Relaxed structures: Fm-3m Ag(111) on P-3m1 CaCd2P2(10-11)

14 cells of Ag(111) on 3 of CaCd2P2(10-11), with [1-43] along [1-10-1]; the film is strained by +3.0% and −2.3% in the plane and −0.1% along its normal. The learned potential PET-MAD placed the film on the substrate, for up to three pairs of terminations. DFT then relaxed up to 6 Å on each side of the interface, with the rest of the substrate held and the rest of the film rigid, and the same atoms of each slab alone.

The interface (Ag70Ca21Cd42P42), relaxed in r2SCAN+rVV10:
175
Lattice="-6.4161 -7.9293 0 6.4161 -7.9293 0 0 0 46.08" pbc="T T F"
Cd 0.002 -13.773 6.829
Cd -2.137 -5.844 6.829
Cd 2.14 -5.844 6.829
P -2.136 -12.389 7.02
P 2.141 -12.389 7.02
P 0.002 -4.46 7.02
Ca -4.279 -10.36 7.456
Ca -0.002 -10.36 7.456
Ca 4.276 -10.36 7.456
P -2.141 -8.325 7.609
P 2.136 -8.325 7.609
P -0.002 -0.396 7.609
Cd -4.279 -7.15 8.495
Cd -0.001 -7.15 8.495
Cd 4.276 -7.15 8.495
Cd -2.138 -12.082 9.611
Cd 2.14 -12.082 9.611
Cd 0.001 -4.153 9.611
P 0.001 -10.742 10.365
P -2.138 -2.813 10.365
P 2.14 -2.813 10.365
Ca -2.139 -8.664 10.668
Ca 2.138 -8.664 10.668
Ca 0 -0.735 10.668
P -4.278 -6.576 11.005
P -0.001 -6.576 11.005
P 4.277 -6.576 11.005
Cd 0 -13.183 11.656
Cd -2.139 -5.253 11.656
Cd 2.139 -5.253 11.656
Cd -4.277 -10.321 12.938
Cd 0 -10.321 12.938
Cd 4.277 -10.321 12.938
P -2.139 -8.985 13.628
P 2.139 -8.985 13.628
P 0 -1.055 13.628
Ca -4.277 -6.922 13.935
Ca 0 -6.922 13.935
Ca 4.277 -6.922 13.935
P 0 -12.789 14.241
P -2.139 -4.86 14.241
P 2.139 -4.86 14.241
Cd -2.139 -11.452 14.932
Cd 2.139 -11.452 14.932
Cd 0 -3.523 14.932
Cd -2.139 -8.591 16.213
Cd 2.139 -8.591 16.213
Cd 0 -0.661 16.213
P -4.277 -7.254 16.903
P 0 -7.254 16.903
P 4.277 -7.254 16.903
Ca 0 -13.121 17.21
Ca -2.139 -5.192 17.21
Ca 2.139 -5.192 17.21
P -2.139 -11.058 17.517
P 2.139 -11.058 17.517
P 0 -3.129 17.517
Cd -4.277 -9.722 18.207
Cd 0 -9.722 18.207
Cd 4.277 -9.722 18.207
Cd -4.277 -6.86 19.488
Cd 0 -6.86 19.488
Cd 4.277 -6.86 19.488
P 0 -13.453 20.178
P -2.139 -5.524 20.178
P 2.139 -5.524 20.178
Ca -2.139 -11.39 20.485
Ca 2.139 -11.39 20.485
Ca 0 -3.461 20.485
P -4.277 -9.328 20.792
P 0 -9.328 20.792
P 4.277 -9.328 20.792
Cd -2.139 -7.991 21.482
Cd 2.139 -7.991 21.482
Cd 0 -0.062 21.482
Cd 0 -13.059 22.763
Cd -2.139 -5.13 22.763
Cd 2.139 -5.13 22.763
P -2.137 -11.726 23.426
P 2.143 -11.725 23.445
P 0.001 -3.805 23.436
Ca -4.281 -9.647 23.745
Ca 0.013 -9.646 23.752
Ca 4.276 -9.65 23.758
P 0.004 -15.523 24.043
P -2.142 -7.594 24.05
P 2.135 -7.594 24.052
Cd 4.277 -6.254 24.721
Cd -0.005 -6.252 24.765
Cd -4.276 -6.245 24.757
Cd -2.148 -11.139 25.936
Cd 2.149 -11.198 25.992
Cd 0.004 -3.245 25.958
P -4.279 -9.945 26.818
P 0.011 -9.92 26.799
P 4.307 -9.938 26.833
Ca 0.001 -15.85 26.975
Ca -2.157 -7.919 26.991
Ca 2.141 -7.927 27.019
P -4.31 -5.875 27.348
P 4.269 -5.908 27.295
P -0.006 -5.914 27.358
Cd -0.076 -12.359 27.704
Cd 2.15 -4.47 27.718
Cd -2.15 -4.464 27.759
Ag 0.221 -10.282 29.698
Ag -1.183 -1.834 29.672
Ag -0.205 -7.481 29.76
Ag 4.816 -6.941 29.788
Ag -2.059 -12.017 29.929
Ag -2.493 -9.168 29.942
Ag -5.253 -8.083 29.944
Ag -2.965 -6.357 29.893
Ag 1.639 -2.892 29.935
Ag 2.951 -11.427 30.028
Ag 2.532 -8.646 30.026
Ag -0.585 -4.648 30.021
Ag 0.735 -13.207 30.115
Ag 2.091 -5.853 30.091
Ag -1.389 -10.454 32.232
Ag 0.845 -8.736 32.218
Ag 5.905 -8.177 32.168
Ag -1.84 -7.609 32.21
Ag -0.041 -3.039 32.242
Ag -0.977 -13.297 32.279
Ag 1.311 -11.531 32.28
Ag 3.668 -9.893 32.29
Ag -4.136 -9.312 32.292
Ag 3.206 -7.073 32.3
Ag -4.588 -6.504 32.318
Ag 0.419 -5.925 32.318
Ag -2.319 -4.798 32.264
Ag 2.718 -4.198 32.272
Ag 0.145 -14.538 34.6
Ag 2.436 -12.839 34.6
Ag -0.314 -11.706 34.6
Ag -3.063 -10.573 34.6
Ag 1.978 -10.007 34.6
Ag -0.772 -8.874 34.6
Ag 4.269 -8.308 34.6
Ag -3.522 -7.741 34.6
Ag 1.52 -7.175 34.6
Ag -1.23 -6.042 34.6
Ag 3.811 -5.476 34.6
Ag 1.061 -4.343 34.6
Ag -1.688 -3.21 34.6
Ag 0.603 -1.511 34.6
Ag 0.775 -12.961 36.933
Ag -1.975 -11.829 36.933
Ag 3.067 -11.262 36.933
Ag 0.317 -10.129 36.933
Ag -2.433 -8.997 36.933
Ag 2.608 -8.43 36.933
Ag -5.183 -7.864 36.933
Ag -0.141 -7.297 36.933
Ag 4.9 -6.731 36.933
Ag -2.891 -6.165 36.933
Ag 2.15 -5.598 36.933
Ag -0.6 -4.466 36.933
Ag 1.692 -2.766 36.933
Ag -1.058 -1.634 36.933
Ag -0.89 -13.087 39.278
Ag 1.402 -11.388 39.278
Ag -1.348 -10.255 39.278
Ag 3.693 -9.689 39.278
Ag -4.098 -9.122 39.278
Ag 0.944 -8.556 39.278
Ag 5.985 -7.989 39.278
Ag -1.806 -7.423 39.278
Ag 3.235 -6.857 39.278
Ag -4.556 -6.29 39.278
Ag 0.485 -5.724 39.278
Ag -2.264 -4.591 39.278
Ag 2.777 -4.025 39.278
Ag 0.027 -2.892 39.278

The strained slab of Fm-3m Ag(111) alone (Ag70), relaxed in r2SCAN+rVV10:
70
Lattice="-6.4161 -7.9293 0 6.4161 -7.9293 0 0 0 22.4" pbc="T T F"
Ag 0.707 -13.162 6.546
Ag -2.043 -12.03 6.545
Ag 2.999 -11.463 6.546
Ag 0.249 -10.33 6.545
Ag -2.501 -9.198 6.545
Ag 2.54 -8.631 6.546
Ag -5.251 -8.065 6.545
Ag -0.21 -7.499 6.546
Ag 4.831 -6.932 6.546
Ag -2.959 -6.365 6.545
Ag 2.082 -5.799 6.546
Ag -0.668 -4.667 6.546
Ag 1.624 -2.967 6.546
Ag -1.126 -1.835 6.546
Ag -0.944 -13.286 8.876
Ag 1.347 -11.586 8.875
Ag -1.403 -10.454 8.875
Ag 3.638 -9.888 8.876
Ag -4.152 -9.321 8.875
Ag 0.889 -8.755 8.876
Ag 5.93 -8.189 8.875
Ag -1.861 -7.622 8.875
Ag 3.18 -7.056 8.876
Ag -4.611 -6.489 8.876
Ag 0.431 -5.923 8.876
Ag -2.319 -4.79 8.876
Ag 2.722 -4.224 8.875
Ag -0.028 -3.091 8.875
Ag 0.146 -14.546 11.206
Ag -0.312 -11.714 11.206
Ag -3.062 -10.581 11.206
Ag 1.979 -10.015 11.206
Ag -0.771 -8.882 11.206
Ag 4.271 -8.315 11.206
Ag -3.52 -7.749 11.206
Ag 1.521 -7.183 11.206
Ag -1.229 -6.05 11.206
Ag 3.812 -5.484 11.206
Ag -3.979 -4.917 11.206
Ag 1.063 -4.351 11.206
Ag -1.687 -3.218 11.206
Ag 0.604 -1.519 11.206
Ag 0.776 -12.969 13.539
Ag -1.973 -11.836 13.539
Ag 3.068 -11.27 13.539
Ag 0.318 -10.137 13.539
Ag -2.432 -9.004 13.539
Ag 2.61 -8.438 13.539
Ag -5.181 -7.872 13.539
Ag -0.14 -7.305 13.539
Ag 4.901 -6.739 13.539
Ag -2.89 -6.173 13.539
Ag 2.151 -5.606 13.539
Ag -0.598 -4.473 13.539
Ag 1.693 -2.774 13.539
Ag -1.057 -1.641 13.539
Ag -0.888 -13.095 15.883
Ag 1.403 -11.396 15.883
Ag -1.347 -10.263 15.883
Ag 3.695 -9.697 15.883
Ag -4.096 -9.13 15.883
Ag 0.945 -8.564 15.883
Ag 5.986 -7.997 15.883
Ag -1.805 -7.431 15.883
Ag 3.236 -6.865 15.883
Ag -4.555 -6.298 15.883
Ag 0.487 -5.732 15.883
Ag -2.263 -4.599 15.883
Ag 2.778 -4.033 15.883
Ag 0.028 -2.9 15.883
